Relaxed structures: Fm-3m LiCl(100) on R-3m KLaO2(10-14)

2 cells of LiCl(100) on 1 of KLaO2(10-14), with [011] along [1-210]; the film is strained by +4.4% and +3.0% in the plane and −2.2% along its normal. The learned potential PET-MAD placed the film on the substrate, for up to three pairs of terminations. DFT then relaxed up to 6 Å on each side of the interface, with the rest of the substrate held and the rest of the film rigid, and the same atoms of each slab alone.

The interface (16 Cl, 7 K, 7 La, 16 Li and 14 O atoms), relaxed in r2SCAN+rVV10:
60
Lattice="3.7033 0 0 0 7.5034 0 0 0 50.4" pbc="T T F"
K 0.004 4.115 7.033
O 1.85 6.309 7.128
La 3.703 0.26 7.193
O 1.851 1.926 7.378
O 0.002 0.546 9.528
La 1.849 2.17 9.734
K 1.853 5.883 9.795
O 3.702 3.742 9.975
O 1.852 2.35 12.209
K 0 0.192 12.404
La 0 3.944 12.404
O 1.852 5.538 12.6
O 0 4.178 14.844
K 1.852 2.02 15.04
La 1.852 5.772 15.04
O 0 7.366 15.235
O 1.852 6.005 17.48
La 0 0.096 17.675
K 0 3.848 17.675
O 1.852 1.69 17.87
O 0 0.318 20.114
La 1.852 1.923 20.321
K 1.853 5.671 20.345
O 0 3.549 20.57
O 1.852 2.114 22.68
K 0.001 7.457 22.937
La 0 3.692 22.978
O 1.852 5.207 23.303
Li 1.852 5.566 25.191
Cl 0.002 3.284 25.907
Cl 0.001 7.188 25.871
Li 1.853 1.587 26.124
Cl 1.854 1.495 28.449
Li 3.703 3.492 28.448
Cl 1.853 5.257 28.401
Li 0 7.046 28.432
Li 1.853 1.504 30.911
Cl 0.001 3.38 30.911
Li 1.853 5.255 30.911
Cl 0.001 7.131 30.911
Cl 1.853 1.504 33.397
Li 0.001 3.38 33.397
Cl 1.853 5.255 33.397
Li 0.001 7.131 33.397
Li 1.853 1.504 35.883
Cl 0.001 3.38 35.883
Li 1.853 5.255 35.883
Cl 0.001 7.131 35.883
Cl 1.853 1.504 38.37
Li 0.001 3.38 38.37
Cl 1.853 5.255 38.37
Li 0.001 7.131 38.37
Cl 0 3.376 40.829
Cl 0 7.128 40.829
Li 1.866 1.513 40.891
Li 1.866 5.265 40.891
Li 0.004 3.384 43.213
Li 0.004 7.136 43.213
Cl 1.855 1.5 43.387
Cl 1.855 5.251 43.387

The strained slab of Fm-3m LiCl(100) alone (16 Cl and 16 Li atoms), relaxed in r2SCAN+rVV10:
32
Lattice="3.7033 0 0 0 7.5034 0 0 0 30.72" pbc="T T F"
Cl 0.001 3.358 6.617
Cl 0 7.106 6.616
Li 1.853 1.578 6.801
Li 1.854 5.321 6.798
Li 3.7 3.4 9.109
Li 0.002 7.147 9.103
Cl 1.853 1.494 9.171
Cl 1.853 5.243 9.17
Li 1.852 1.498 11.628
Cl 0.001 3.374 11.628
Li 1.852 5.25 11.628
Cl 0.001 7.126 11.628
Cl 1.852 1.498 14.114
Li 0.001 3.374 14.114
Cl 1.852 5.25 14.114
Li 0.001 7.126 14.114
Li 1.852 1.498 16.6
Cl 0.001 3.374 16.6
Li 1.852 5.25 16.6
Cl 0.001 7.126 16.6
Cl 1.852 1.498 19.087
Li 0.001 3.374 19.087
Cl 1.852 5.25 19.087
Li 0.001 7.126 19.087
Cl 3.703 3.37 21.546
Cl 3.703 7.122 21.546
Li 1.865 1.507 21.608
Li 1.865 5.259 21.608
Li 0.003 3.379 23.93
Li 0.003 7.13 23.93
Cl 1.854 1.494 24.104
Cl 1.854 5.246 24.104
